Relaxed crystal structures

Bi2SeS2 (P3m1), relaxed in r2SCAN:
{"group": "P3m1", "cell": {"a": 4.073, "c": 9.936}, "sites": [["S", "1a", 0, 0, 0], ["Bi", "1b", "1/3", "2/3", 0.1874], ["Se", "1c", "2/3", "1/3", 0.3472], ["Bi", "1c", "2/3", "1/3", 0.8144], ["S", "1b", "1/3", "2/3", 0.673]]}

Sb2SeS2 (P3m1), relaxed in r2SCAN:
{"group": "P3m1", "cell": {"a": 3.952, "c": 9.822}, "sites": [["S", "1a", 0, 0, 0], ["Sb", "1b", "1/3", "2/3", 0.1837], ["Se", "1c", "2/3", "1/3", 0.3446], ["Sb", "1c", "2/3", "1/3", 0.8181], ["S", "1b", "1/3", "2/3", 0.6759]]}

Bi2TeS2 (P3m1), relaxed in r2SCAN:
{"group": "P3m1", "cell": {"a": 4.151, "c": 10.157}, "sites": [["S", "1a", 0, 0, 0], ["Bi", "1b", "1/3", "2/3", 0.181], ["Te", "1c", "2/3", "1/3", 0.3603], ["Bi", "1c", "2/3", "1/3", 0.8236], ["S", "1b", "1/3", "2/3", 0.6889]]}

Bi2TeS2 (R3m), relaxed in r2SCAN:
{"group": "R3m", "cell": {"a": 4.155, "c": 30.046}, "sites": [["S", "3a", 0, 0, 0], ["Bi", "3a", 0, 0, 0.3946], ["Te", "3a", 0, 0, 0.7885], ["Bi", "3a", 0, 0, 0.6073], ["S", "3a", 0, 0, 0.2284]]}
